Relaxed point defects in Ga2SbAs (P-4m2)

Each is one defect in a periodic cell, named by the atoms that it adds and removes. Nearby atoms may have rearranged, and its site needn't be the most stable one. Unless it was free, the lattice is the bulk crystal's, which may come from another functional.

Sn in place of one Ga atom (As12Ga23Sb12Sn, charge -1), relaxed in r2SCAN+rVV10:
48
Lattice="-4.1569 -8.3137 -5.8799 4.1569 -8.3137 5.8799 -8.3137 4.1569 5.8799" pbc="T T T"
Sb -4.149 -8.297 -5.849
Sn -3.945 -6.229 -3.905
As -6.528 -6.244 -2.978
Ga -2.038 -12.501 -1.56
Ga -6.315 -8.295 -1.619
Ga -6.343 -4.187 -1.623
Ga -1.976 -8.365 -1.489
Ga -2.006 -4.104 -1.495
Sb -4.185 -8.292 -0.078
Sb -4.198 -4.171 -0.089
Sb -8.361 -4.148 -0.002
Ga -4.204 -10.376 1.507
Ga -4.156 -6.225 1.516
Ga -8.143 -2.067 1.513
Ga -4.058 -2.097 1.512
Ga -0.015 -10.434 1.61
Ga -8.295 -6.228 1.564
Ga 0.01 -6.237 1.581
Ga 0.112 -2.049 1.608
As -6.264 -10.388 2.91
As -2.145 -10.402 2.905
As -6.209 -6.221 2.917
As -2.09 -6.233 2.907
As -6.095 -2.078 2.896
As -2.02 -2.073 2.905
As 2.042 -10.399 2.979
As -10.313 -6.237 2.994
As 2.08 -6.244 2.957
As -9.736 -2.078 3.306
Ga -6.287 -12.462 4.282
Ga -6.235 -8.31 4.269
Ga -2.088 -8.32 4.265
Ga 2.086 -8.303 4.317
Ga -6.224 -4.137 4.274
Ga -2.065 -4.148 4.268
Ga -6.254 -0.019 4.285
Sb -8.27 -8.331 5.896
Sb -4.155 -8.299 5.857
Sb -0.018 -8.309 5.851
Sb -4.149 -4.161 5.857
Sb -0.003 -4.171 5.858
Sb -4.18 -0.003 5.885
Sb -8.235 -4.195 5.96
Sb -8.258 0.029 5.957
Ga -4.266 -6.233 7.439
Ga -0.221 -6.243 7.435
Ga -4.196 -2.087 7.431
As -2.231 -6.242 8.829

Sn in place of one Ga atom (As24Ga47Sb24Sn, charge +1), relaxed in r2SCAN+rVV10:
96
Lattice="0 8.3137 11.7597 8.3137 -12.4706 0 8.3137 12.4706 0" pbc="T T T"
Sb 4.153 -4.152 0.003
Sb 12.466 -4.153 0.002
Sb 4.155 -0.006 0.008
Sb 8.309 0.006 0.006
Sb 12.464 -0.004 0.008
Sb 4.156 4.17 0.007
Sb 8.31 4.158 -0.001
Sb 12.464 4.17 0.005
Ga 12.419 2.084 1.548
Sn 8.321 -10.391 1.554
Ga 8.318 -6.181 1.599
Ga 4.165 -2.083 1.573
Ga 8.316 -2.068 1.574
Ga 12.467 -2.083 1.572
Ga 4.211 2.082 1.55
Ga 8.315 2.082 1.565
Ga 4.167 6.247 1.571
Ga 8.315 6.226 1.572
Ga 12.466 6.246 1.572
Ga 8.316 10.336 1.599
As 6.23 -6.234 2.94
As 10.404 -6.234 2.942
As 6.239 -2.081 2.944
As 10.392 -2.083 2.943
As 6.239 6.232 2.943
As 10.389 6.229 2.941
As 6.229 10.386 2.943
As 10.401 10.385 2.944
As 2.199 2.078 3.028
As 6.254 2.076 2.953
As 10.375 2.073 2.952
As 14.436 2.079 3.022
Ga 6.227 -4.156 4.307
Ga 10.392 -4.157 4.308
Ga 2.094 -0.045 4.347
Ga 6.24 -0.008 4.306
Ga 10.387 -0.01 4.305
Ga 14.532 -0.041 4.342
Ga 2.091 4.197 4.349
Ga 6.244 4.156 4.306
Ga 10.379 4.154 4.304
Ga 14.528 4.197 4.345
Ga 6.235 8.304 4.307
Ga 10.387 8.301 4.305
Sb 8.308 -4.155 5.871
Sb 4.175 0.001 5.898
Sb 8.313 0.001 5.881
Sb 12.448 0.002 5.899
Sb 4.178 4.164 5.891
Sb 8.311 4.161 5.889
Sb 12.442 4.163 5.891
Sb 4.155 8.312 5.879
Sb 8.31 8.315 5.881
Sb 12.462 8.314 5.88
Sb 8.31 12.48 5.885
Sb 8.307 16.621 5.886
Ga 8.316 -6.229 7.443
Ga 8.315 -2.079 7.437
Ga 8.318 2.078 7.445
Ga 4.162 10.385 7.45
Ga 8.316 10.391 7.45
Ga 4.151 2.087 7.452
Ga 12.481 2.086 7.453
Ga 4.17 6.24 7.453
Ga 8.316 6.239 7.453
Ga 12.462 6.239 7.452
Ga 12.47 10.385 7.452
Ga 8.316 14.55 7.46
As 6.241 -2.083 8.816
As 10.389 -2.083 8.812
As 6.234 2.092 8.808
As 10.399 2.088 8.811
As 2.084 6.223 8.809
As 6.241 6.233 8.828
As 10.389 6.234 8.828
As 14.547 6.219 8.808
As 6.236 10.386 8.821
As 10.393 10.387 8.822
As 6.238 14.545 8.829
As 10.392 14.546 8.828
Ga 6.186 0.004 10.147
Ga 10.436 0.001 10.15
Ga 2.08 4.152 10.189
Ga 6.229 4.155 10.191
Ga 10.393 4.155 10.19
Ga 14.543 4.15 10.19
Ga 2.121 8.306 10.153
Ga 6.236 8.309 10.189
Ga 10.384 8.309 10.188
Ga 14.502 8.303 10.151
Ga 6.236 12.462 10.185
Ga 10.386 12.464 10.184
Sb 8.309 0.14 11.667
Sb 8.309 20.647 11.674
Sb 8.31 4.179 11.758
Sb 8.31 16.605 11.755

Sn in place of one Ga atom (As12Ga23Sb12Sn, charge +1), loosely relaxed in HSE06:
48
Lattice="-4.1569 -8.3137 -5.8799 4.1569 -8.3137 5.8799 -8.3137 4.1569 5.8799" pbc="T T T"
As -6.337 -6.234 -2.864
Ga -2.118 -12.481 -1.607
Ga -6.238 -8.353 -1.543
Ga -2.069 -8.357 -1.54
Ga -6.239 -4.116 -1.542
Ga -2.073 -4.118 -1.539
Sb -4.157 -12.467 0.003
Sb -4.153 -8.309 0.009
Sb -8.322 -4.155 0.015
Sb -4.155 -4.155 0.012
Sn 0 -14.55 1.559
Ga -4.16 -10.39 1.562
Ga -0.01 -10.364 1.591
Ga -8.307 -6.242 1.565
Ga -4.151 -6.232 1.569
Ga -0.014 -6.237 1.567
Ga -8.274 -2.071 1.554
Ga -4.155 -2.078 1.572
Ga -0.002 -2.107 1.59
As -6.241 -10.393 2.924
As -2.089 -10.386 2.942
As -10.388 -6.237 2.932
As -6.229 -6.23 2.93
As -2.079 -6.235 2.942
As -6.223 -2.079 2.947
As -2.079 -2.085 2.942
As -10.293 -2.079 3.021
Ga -6.198 -12.467 4.27
Ga -6.193 -8.316 4.27
Ga -2.077 -8.308 4.305
Ga 2.036 -8.311 4.272
Ga -6.226 -4.16 4.303
Ga -2.075 -4.162 4.305
Ga -6.231 0.001 4.301
Sb -8.313 -8.209 5.796
Sb -8.317 4.052 5.796
Sb -4.153 -8.309 5.881
Sb -0.001 -8.323 5.881
Sb -8.296 -4.153 5.887
Sb -4.153 -4.156 5.875
Sb -8.299 -0.006 5.889
Sb -4.166 -0.003 5.886
Ga -4.166 -6.228 7.436
Ga -0.042 -6.239 7.419
Ga -4.166 -2.084 7.436
As -6.239 -6.24 8.811
As -2.092 -6.241 8.811
As -6.241 -2.082 8.804

Sn in place of one Ga atom (As12Ga23Sb12Sn, atomic moments summing to 0.5 μB), relaxed in HSE06:
48
Lattice="-4.1569 -8.3137 -5.8799 4.1569 -8.3137 5.8799 -8.3137 4.1569 5.8799" pbc="T T T"
As -6.362 -6.234 -2.858
Ga -2.105 -12.481 -1.614
Ga -2.064 -8.354 -1.554
Ga -2.071 -4.119 -1.555
Ga -6.257 -8.349 -1.537
Ga -6.261 -4.121 -1.534
Sb -4.149 -12.471 0
Sb -4.153 -8.309 0.001
Sb -8.345 -4.152 0.019
Sb -4.154 -4.153 0
Ga -8.262 -2.067 1.55
Sn 0.019 -14.552 1.59
Ga -4.163 -10.39 1.56
Ga -0.007 -10.365 1.593
Ga -8.307 -6.239 1.564
Ga -4.148 -6.228 1.563
Ga -0.006 -6.235 1.565
Ga -4.147 -2.078 1.568
Ga 0.012 -2.107 1.591
As -6.241 -10.393 2.924
As -2.095 -10.389 2.943
As -10.373 -6.238 2.938
As -6.221 -6.221 2.928
As -2.078 -6.235 2.942
As -6.207 -2.079 2.945
As -2.075 -2.083 2.941
As -10.24 -2.08 3.036
Ga -6.216 -12.472 4.258
Ga -6.207 -8.311 4.257
Ga -2.085 -8.309 4.311
Ga 2.047 -8.312 4.261
Ga -6.236 -4.155 4.296
Ga -2.08 -4.161 4.312
Ga -6.245 -0.003 4.294
Sb -8.303 -8.209 5.805
Sb -8.308 4.048 5.803
Sb -4.168 -8.307 5.879
Sb 0.007 -8.321 5.873
Sb -8.297 -4.152 5.893
Sb -4.163 -4.158 5.876
Sb -8.302 -0.005 5.892
Sb -4.184 -0.006 5.893
Ga -4.174 -6.23 7.436
Ga -0.05 -6.243 7.424
Ga -4.172 -2.087 7.437
As -6.233 -6.239 8.813
As -2.096 -6.249 8.812
As -6.233 -2.081 8.81

Sn in place of one Ga atom (As12Ga23Sb12Sn, charge -1), relaxed in HSE06:
48
Lattice="-4.1569 -8.3137 -5.8799 4.1569 -8.3137 5.8799 -8.3137 4.1569 5.8799" pbc="T T T"
Sb -4.153 -8.276 -5.845
Sn -3.962 -6.226 -3.891
As -6.536 -6.243 -2.98
Ga -2.039 -12.494 -1.553
Ga -6.31 -8.29 -1.618
Ga -6.331 -4.191 -1.621
Ga -1.98 -8.352 -1.497
Ga -2.006 -4.117 -1.501
Sb -4.182 -8.283 -0.08
Sb -4.19 -4.177 -0.085
Sb -8.349 -4.154 0.004
Sb 0.052 -4.131 0.073
Ga -4.2 -10.372 1.499
Ga -4.155 -6.225 1.516
Ga -8.143 -2.064 1.509
Ga -4.06 -2.099 1.512
Ga -0.013 -10.442 1.595
Ga -8.292 -6.234 1.567
Ga 0.009 -6.241 1.577
Ga 0.107 -2.038 1.597
As -6.256 -10.393 2.912
As -2.139 -10.409 2.898
As -6.205 -6.222 2.923
As -2.088 -6.23 2.912
As -6.099 -2.083 2.895
As -2.018 -2.067 2.901
As 2.035 -10.404 2.977
As -10.319 -6.231 2.988
As 2.08 -6.238 2.955
As -9.744 -2.077 3.285
Ga -6.283 -12.461 4.298
Ga -6.243 -8.314 4.277
Ga -2.09 -8.326 4.262
Ga 2.089 -8.301 4.319
Ga -6.213 -4.138 4.285
Ga -2.065 -4.141 4.273
Ga -6.252 -0.019 4.285
Sb -0.018 -8.313 5.849
Sb -8.278 -8.352 5.902
Sb -4.161 -8.294 5.853
Sb -8.24 -4.193 5.949
Sb -4.141 -4.162 5.87
Sb -0.005 -4.174 5.865
Sb -4.18 -0.004 5.884
Ga -4.268 -6.234 7.443
Ga -0.225 -6.249 7.431
Ga -4.189 -2.084 7.435
As -2.231 -6.237 8.83

Si in place of one Ga atom (As12Ga23Sb12Si, charge -1), loosely relaxed in r2SCAN+rVV10:
48
Lattice="-4.1569 -8.3137 -5.8799 4.1569 -8.3137 5.8799 -8.3137 4.1569 5.8799" pbc="T T T"
As -6.282 -6.268 -2.966
Ga -2.089 -12.531 -1.621
Ga -2.074 -8.369 -1.592
Ga -6.235 -8.342 -1.581
Ga -6.186 -4.176 -1.596
Ga -2.123 -4.188 -1.587
Sb -0.022 -12.502 -0.025
Sb -4.151 -8.308 -0.001
Sb -8.327 -4.173 -0.045
Sb -0.018 -4.076 -0.008
Sb -0.005 -16.307 0.133
Sb -4.148 -4.131 0.059
Ga -0.008 -10.386 1.498
Ga 0.003 -6.171 1.541
Ga -8.29 -2.119 1.535
Ga 0.014 -1.913 1.457
Ga -4.17 -10.398 1.564
Ga -8.312 -6.224 1.564
Ga -4.156 -6.233 1.59
Ga -4.151 -2.055 1.608
Si -0.005 -13.48 2.388
As -6.236 -10.461 2.941
As -2.073 -10.403 2.911
As 2.054 -10.428 2.92
As -10.399 -6.267 2.914
As 2.063 -6.305 2.937
As -2.061 -6.242 2.942
As -10.371 -2.133 2.927
As -2.042 -2.074 2.918
As -6.243 -6.277 2.957
As -6.237 -2.097 2.953
Ga -6.223 -8.386 4.302
Ga 2.2 -8.385 4.343
Ga -2.06 -8.337 4.281
Ga -6.234 -4.181 4.302
Ga -2.075 -4.152 4.282
Ga -6.253 -0.008 4.307
Ga -6.353 -12.53 4.363
Sb 0.036 -8.349 5.834
Sb -4.136 -8.332 5.869
Sb -4.149 -4.175 5.881
Sb 0.005 -4.163 5.866
Sb -8.32 -4.106 5.866
Sb -4.154 -0.004 5.879
Ga -0.049 -6.273 7.397
Ga -4.172 -6.262 7.458
Ga -4.166 -2.088 7.454
As -2.088 -6.259 8.809

Si in place of one Ga atom (As24Ga47Sb24Si, charge +1), relaxed in r2SCAN+rVV10:
96
Lattice="0 8.3137 11.7597 8.3137 -12.4706 0 8.3137 12.4706 0" pbc="T T T"
Sb 8.313 -12.449 0.014
Sb 8.311 -8.33 0.022
Sb 4.155 -4.157 -0.001
Sb 12.468 -4.157 -0.001
Sb 4.164 -0.009 0.001
Sb 12.459 -0.008 0.001
Sb 4.162 4.17 -0.001
Sb 8.312 4.165 0.006
Sb 12.46 4.169 0.001
Sb 8.31 8.334 0.004
Ga 4.162 2.08 1.539
Ga 12.472 2.079 1.541
Si 8.317 -10.394 1.564
Ga 8.316 -6.233 1.6
Ga 4.162 -2.085 1.571
Ga 8.317 -2.091 1.567
Ga 12.471 -2.084 1.57
Ga 8.317 2.076 1.562
Ga 4.165 6.242 1.573
Ga 8.316 6.247 1.574
Ga 12.469 6.242 1.573
Ga 8.315 10.395 1.596
As 6.231 -6.229 2.944
As 10.4 -6.229 2.944
As 6.238 -2.083 2.937
As 10.394 -2.083 2.938
As 2.029 2.075 2.915
As 6.226 2.075 2.945
As 10.405 2.075 2.945
As 14.604 2.076 2.918
As 6.238 6.229 2.944
As 10.394 6.23 2.944
As 6.232 10.378 2.943
As 10.398 10.378 2.942
Ga 6.233 -4.153 4.31
Ga 10.391 -4.153 4.31
Ga 2.053 -0.029 4.304
Ga 6.234 -0.009 4.301
Ga 10.388 -0.008 4.301
Ga 14.57 -0.027 4.305
Ga 2.052 4.175 4.308
Ga 6.235 4.151 4.309
Ga 10.391 4.152 4.308
Ga 14.572 4.176 4.309
Ga 6.236 8.298 4.312
Ga 10.389 8.298 4.311
Sb 8.311 -4.157 5.883
Sb 4.147 0.013 5.864
Sb 8.31 0.005 5.878
Sb 12.472 0.013 5.864
Sb 4.145 4.15 5.875
Sb 8.312 4.154 5.885
Sb 12.477 4.151 5.875
Sb 4.154 8.313 5.88
Sb 8.312 8.312 5.885
Sb 12.469 8.312 5.881
Sb 8.31 12.469 5.898
Sb 8.312 16.634 5.904
Ga 8.317 -2.076 7.438
Ga 8.316 2.076 7.45
Ga 4.152 6.238 7.45
Ga 8.316 6.231 7.449
Ga 4.175 10.397 7.435
Ga 12.459 10.396 7.435
Ga 8.317 -6.223 7.463
Ga 4.161 2.076 7.454
Ga 12.472 2.075 7.453
Ga 12.483 6.237 7.45
Ga 8.317 10.384 7.457
Ga 8.317 14.55 7.46
As 6.233 -2.076 8.802
As 10.398 -2.074 8.802
As 6.245 2.063 8.829
As 10.386 2.064 8.828
As 2.074 6.242 8.836
As 6.234 6.22 8.817
As 10.397 6.219 8.816
As 14.558 6.243 8.837
As 6.237 10.387 8.823
As 10.394 10.386 8.823
As 6.235 14.548 8.824
As 10.396 14.547 8.824
Ga 6.215 -0.024 10.183
Ga 10.409 -0.023 10.183
Ga 6.234 4.144 10.185
Ga 10.391 4.144 10.185
Ga 2.075 4.154 10.19
Ga 14.549 4.154 10.189
Ga 2.103 8.336 10.18
Ga 6.24 8.3 10.177
Ga 10.386 8.299 10.177
Ga 14.522 8.337 10.18
Ga 6.243 12.465 10.182
Ga 10.382 12.464 10.183
Sb 8.311 4.137 11.758
Sb 8.312 8.304 11.758

Si in place of one Ga atom (As12Ga23Sb12Si, atomic moments summing to 0.5 μB), relaxed in HSE06:
48
Lattice="-4.1569 -8.3137 -5.8799 4.1569 -8.3137 5.8799 -8.3137 4.1569 5.8799" pbc="T T T"
Sb -4.16 -8.29 -5.834
As -6.159 -6.239 -2.956
As -2.124 -6.24 -2.972
Ga -2.091 -12.499 -1.582
Ga -6.206 -8.34 -1.576
Ga -2.119 -8.341 -1.603
Ga -6.197 -4.139 -1.574
Ga -2.124 -4.136 -1.602
Sb -4.147 -12.465 0.011
Sb -0.001 -12.495 0.046
Sb -4.148 -8.317 0.024
Sb -0.03 -8.318 -0.018
Sb -8.305 -4.174 -0.022
Sb -4.148 -4.156 0.034
Sb -0.031 -4.154 -0.021
Ga -0.006 -6.234 1.546
Ga -8.327 -2.083 1.521
Si -0.003 -14.549 1.564
Ga -4.142 -10.394 1.581
Ga 0.011 -10.376 1.59
Ga -8.316 -6.244 1.558
Ga -4.156 -6.241 1.589
Ga -4.172 -2.074 1.583
Ga -0.007 -2.096 1.586
As -6.238 -10.393 2.933
As -10.377 -6.26 2.945
As -2.062 -6.234 2.943
As -6.271 -2.08 2.941
As -2.078 -2.09 2.945
As -2.061 -10.384 2.952
As -6.252 -6.245 2.952
Ga -6.238 -12.453 4.307
Ga -6.236 -8.332 4.309
Ga -2.067 -8.303 4.307
Ga 2.066 -8.281 4.296
Ga -6.259 -4.16 4.305
Ga -2.077 -4.165 4.307
Ga -6.259 0.001 4.301
Sb -4.154 -8.303 5.873
Sb 0.011 -8.316 5.894
Sb -4.164 -4.158 5.869
Sb -4.156 0.009 5.852
Ga -4.143 -6.227 7.442
Ga 0.019 -6.231 7.436
Ga -4.152 -2.072 7.42
As -6.205 -6.212 8.832
As -2.068 -6.227 8.832
As -6.222 -2.073 8.802

Si in place of one Ga atom (As12Ga23Sb12Si, charge -1), relaxed in HSE06:
48
Lattice="-4.1569 -8.3137 -5.8799 4.1569 -8.3137 5.8799 -8.3137 4.1569 5.8799" pbc="T T T"
As -6.273 -6.256 -2.962
Ga -2.091 -12.523 -1.614
Ga -2.078 -8.365 -1.593
Ga -6.222 -8.337 -1.582
Ga -6.208 -4.17 -1.586
Ga -2.111 -4.183 -1.578
Sb -0.017 -12.512 -0.024
Sb -4.149 -8.319 0.002
Sb -8.328 -4.176 -0.029
Sb -4.162 -4.151 0.046
Sb -0.007 -4.086 -0.001
Sb -0.007 -16.3 0.134
Ga -0.004 -10.392 1.509
Ga 0.005 -6.18 1.543
Ga -8.298 -2.116 1.536
Ga 0.009 -1.922 1.456
Ga -4.172 -10.403 1.566
Ga -8.311 -6.233 1.559
Ga -4.158 -6.242 1.582
Ga -4.149 -2.065 1.596
Si -0.006 -13.478 2.369
As -6.244 -10.453 2.937
As -2.076 -10.406 2.909
As -10.399 -6.266 2.911
As 2.071 -6.294 2.932
As -2.067 -6.242 2.938
As -10.38 -2.121 2.923
As -6.236 -2.102 2.944
As -2.046 -2.077 2.921
As -6.242 -6.271 2.953
Ga -6.221 -8.38 4.299
Ga 2.187 -8.375 4.348
Ga -2.062 -8.336 4.283
Ga -6.234 -4.179 4.306
Ga -2.069 -4.154 4.288
Ga -6.244 -0.019 4.309
Ga -6.342 -12.523 4.365
Sb 0.02 -8.339 5.85
Sb -4.136 -8.334 5.868
Sb -4.148 -4.173 5.873
Sb 0.004 -4.163 5.871
Sb -8.321 -4.112 5.867
Sb -4.145 -0.007 5.871
Ga -4.165 -6.259 7.447
Ga -0.046 -6.262 7.408
Ga -4.165 -2.087 7.44
As -6.246 -6.269 8.8
As -2.092 -6.262 8.819

Te in place of one As atom (As23Ga48Sb24Te, charge +1), relaxed in r2SCAN+rVV10:
96
Lattice="0 8.3137 11.7597 8.3137 -12.4706 0 8.3137 12.4706 0" pbc="T T T"
Sb 4.155 -4.155 0
Sb 8.314 -4.155 0.003
Sb 12.465 -4.154 0.004
Sb 8.315 0.004 0.004
Sb 12.46 0.005 0.001
Sb 8.308 4.163 0.001
Sb 12.465 4.16 0.001
Sb 8.311 8.317 0.003
Ga 8.104 -10.394 1.445
Ga 4.363 2.074 1.451
Ga 8.301 -6.222 1.58
Ga 4.176 -2.092 1.58
Ga 8.323 -2.075 1.565
Ga 12.469 -2.073 1.564
Ga 8.346 2.083 1.56
Ga 12.442 2.081 1.56
Ga 4.177 6.247 1.578
Ga 8.321 6.238 1.565
Ga 12.466 6.237 1.564
Ga 8.301 10.383 1.579
As 6.223 -6.226 2.938
As 10.396 -6.171 2.925
As 6.251 -2.092 2.94
As 10.396 -2.062 2.936
Te 2.076 2.079 2.94
As 6.25 6.245 2.941
As 10.393 6.214 2.936
As 10.394 10.325 2.927
As 6.225 10.378 2.94
As 6.296 2.076 2.962
As 10.394 2.075 2.951
As 14.49 2.078 2.965
Ga 6.232 -4.162 4.314
Ga 10.389 -4.118 4.315
Ga 6.251 -0.022 4.299
Ga 10.392 0 4.308
Ga 14.53 -0.022 4.297
Ga 10.39 4.148 4.306
Ga 6.255 4.173 4.299
Ga 14.528 4.174 4.298
Ga 6.233 8.311 4.315
Ga 10.39 8.267 4.314
Ga 2.074 4.365 4.43
Ga 10.391 12.26 4.431
Sb 8.309 -4.155 5.881
Sb 4.195 -0.009 5.905
Sb 8.315 0.004 5.885
Sb 12.465 0.008 5.885
Sb 4.194 4.175 5.9
Sb 8.318 4.16 5.886
Sb 12.461 4.158 5.883
Sb 16.582 4.172 5.904
Sb 4.153 8.316 5.882
Sb 8.31 8.32 5.88
Sb 12.466 8.315 5.882
Sb 8.268 12.46 5.904
Ga 8.312 -2.078 7.445
Ga 8.323 6.242 7.446
Ga 12.467 6.237 7.446
Ga 4.163 10.394 7.443
Ga 8.305 -6.216 7.467
Ga 4.146 2.085 7.457
Ga 8.317 2.081 7.452
Ga 12.473 2.083 7.453
Ga 4.169 6.255 7.468
Ga 8.306 10.379 7.467
Ga 12.483 10.377 7.467
Ga 8.33 14.552 7.458
As 6.246 -2.086 8.831
As 10.395 -2.081 8.805
As 6.23 2.086 8.811
As 10.394 2.075 8.828
As 2.08 6.234 8.825
As 6.252 6.23 8.821
As 10.394 6.235 8.821
As 14.536 6.226 8.822
As 6.227 10.386 8.83
As 10.393 10.389 8.82
As 10.394 14.545 8.836
As 6.245 14.557 8.812
Ga 6.213 0.006 10.168
Ga 10.39 -0.015 10.174
Ga 2.076 4.156 10.191
Ga 6.236 4.155 10.189
Ga 10.391 4.157 10.186
Ga 14.546 4.153 10.191
Ga 2.078 8.32 10.173
Ga 6.253 8.301 10.177
Ga 10.388 8.31 10.183
Ga 14.525 8.299 10.175
Ga 6.25 12.477 10.169
Ga 10.388 12.459 10.19
Sb 8.296 0.038 11.736
Sb 4.167 8.275 11.737
Sb 16.613 8.276 11.733
Sb 4.165 12.506 11.737

Te in place of one As atom (As11Ga24Sb12Te, charge +1), relaxed in HSE06:
48
Lattice="-4.1569 -8.3137 -5.8799 4.1569 -8.3137 5.8799 -8.3137 4.1569 5.8799" pbc="T T T"
As -6.287 -6.241 -2.936
Te -2.082 -6.237 -2.944
Ga -2.093 -12.489 -1.589
Ga -6.24 -8.326 -1.584
Ga -6.231 -4.153 -1.598
Ga -2.07 -8.508 -1.449
Ga -2.074 -3.969 -1.447
Sb -4.155 -12.47 0.002
Sb -4.185 -8.319 0.021
Sb -8.306 -4.187 -0.025
Sb -4.187 -4.151 0.026
Ga -0.199 -14.551 1.433
Ga -8.12 -2.078 1.445
Ga -4.173 -10.403 1.573
Ga -0.016 -10.401 1.579
Ga -8.291 -6.246 1.564
Ga -4.141 -6.237 1.577
Ga -0.009 -6.234 1.578
Ga -4.139 -2.065 1.575
Ga -0.002 -2.072 1.582
As -6.249 -10.398 2.933
As -2.09 -10.388 2.937
As -10.382 -6.276 2.917
As -6.224 -6.244 2.939
As -2.073 -6.23 2.942
As -2.069 -2.085 2.943
As -6.192 -2.077 2.967
Ga -6.238 -12.46 4.293
Ga -6.232 -8.33 4.29
Ga -2.065 -8.307 4.293
Ga 2.061 -8.299 4.292
Ga -6.219 -4.175 4.301
Ga -2.072 -4.158 4.309
Ga -6.225 0.018 4.302
Sb -8.322 -8.285 5.848
Sb -4.149 -8.284 5.856
Sb -0.001 -8.313 5.88
Sb -8.274 -4.162 5.906
Sb -4.15 -4.157 5.878
Sb -8.277 0.006 5.907
Sb -4.153 -0.002 5.878
Ga -4.155 -6.226 7.446
Ga -0.036 -6.234 7.435
Ga -4.166 -2.081 7.437
As -6.242 -6.201 8.801
As -2.092 -6.229 8.821
As -6.237 -2.08 8.81
Sb -4.167 -4.19 11.73

Te in place of one As atom (As11Ga24Sb12Te, atomic moments summing to 0.5 μB), relaxed in HSE06:
48
Lattice="-4.1569 -8.3137 -5.8799 4.1569 -8.3137 5.8799 -8.3137 4.1569 5.8799" pbc="T T T"
As -6.292 -6.234 -2.931
Ga -2.086 -12.483 -1.596
Ga -6.257 -8.32 -1.576
Ga -6.249 -4.147 -1.587
Ga -2.067 -8.496 -1.47
Ga -2.073 -3.961 -1.47
Sb -4.152 -12.464 -0.005
Sb -4.182 -8.315 0.014
Sb -8.327 -4.18 -0.017
Sb -4.184 -4.141 0.019
Ga -0.188 -14.542 1.448
Ga -8.106 -2.071 1.446
Ga -4.172 -10.397 1.57
Ga -0.006 -10.388 1.586
Ga -8.283 -6.243 1.564
Ga -4.138 -6.23 1.57
Ga 0.002 -6.226 1.58
Ga -4.135 -2.058 1.572
Ga 0.013 -2.068 1.589
As -6.24 -10.392 2.936
As -2.093 -10.383 2.938
As -10.36 -6.275 2.921
As -6.212 -6.239 2.941
As -2.073 -6.223 2.941
Te -10.367 -2.074 2.935
As -2.068 -2.079 2.943
As -6.176 -2.07 2.973
Ga -6.255 -12.454 4.283
Ga -6.247 -8.324 4.28
Ga -2.08 -8.3 4.298
Ga 2.067 -8.284 4.286
Ga -6.235 -4.17 4.29
Ga -2.085 -4.151 4.314
Ga -6.243 0.026 4.292
Sb -8.319 -8.275 5.861
Sb -4.164 -8.278 5.859
Sb 0.001 -8.307 5.873
Sb -8.275 -4.153 5.914
Sb -4.166 -4.151 5.879
Sb -8.28 0.014 5.913
Sb -4.17 0.002 5.88
Sb -8.32 4.132 5.864
Ga -4.152 -6.219 7.445
Ga -0.036 -6.229 7.432
Ga -4.161 -2.076 7.434
As -6.226 -6.181 8.805
As -2.084 -6.222 8.824
As -6.22 -2.071 8.811

Ge in place of one Ga atom (As12Ga23GeSb12, charge -1), loosely relaxed in r2SCAN+rVV10:
48
Lattice="-4.1569 -8.3137 -5.8799 4.1569 -8.3137 5.8799 -8.3137 4.1569 5.8799" pbc="T T T"
As -6.349 -6.264 -2.941
Ga -2.104 -12.521 -1.631
Ga -2.047 -8.376 -1.578
Ga -6.236 -8.344 -1.588
Ga -6.27 -4.178 -1.554
Ga -2.051 -4.202 -1.541
Sb -4.146 -8.317 -0.017
Sb -8.36 -4.168 -0.004
Sb -4.157 -4.15 0.024
Sb -0.026 -16.318 0.119
Ga -4.174 -10.403 1.548
Ga -0.005 -10.376 1.524
Ga 0.02 -1.91 1.479
Ga -8.302 -6.242 1.563
Ga -4.146 -6.237 1.562
Ga 0.011 -6.173 1.555
Ga -8.267 -2.102 1.558
Ga -4.138 -2.075 1.587
Ge -0.002 -13.428 2.376
As -6.238 -10.447 2.926
As -2.093 -10.416 2.914
As 2.069 -10.446 2.938
As -10.387 -6.264 2.915
As -6.224 -6.268 2.933
As 2.069 -6.299 2.932
As -2.067 -6.249 2.931
As -6.209 -2.107 2.945
As -2.046 -2.084 2.919
As -10.301 -2.133 2.96
Ga -6.214 -8.367 4.272
Ga 2.16 -8.381 4.347
Ga -2.073 -8.342 4.276
Ga -6.226 -4.187 4.296
Ga -2.072 -4.163 4.276
Ga -6.233 -0.024 4.3
Ga -6.355 -12.514 4.352
Sb -8.331 -8.287 5.791
Sb -4.144 -8.337 5.864
Sb -0.001 -8.341 5.852
Sb -4.146 -4.181 5.868
Sb -0.003 -4.172 5.862
Sb -8.299 -4.103 5.879
Sb -4.145 -0.017 5.877
Sb -8.283 0.085 5.901
Ga -4.182 -6.264 7.444
Ga -0.087 -6.261 7.416
Ga -4.167 -2.097 7.442
As -2.122 -6.264 8.822
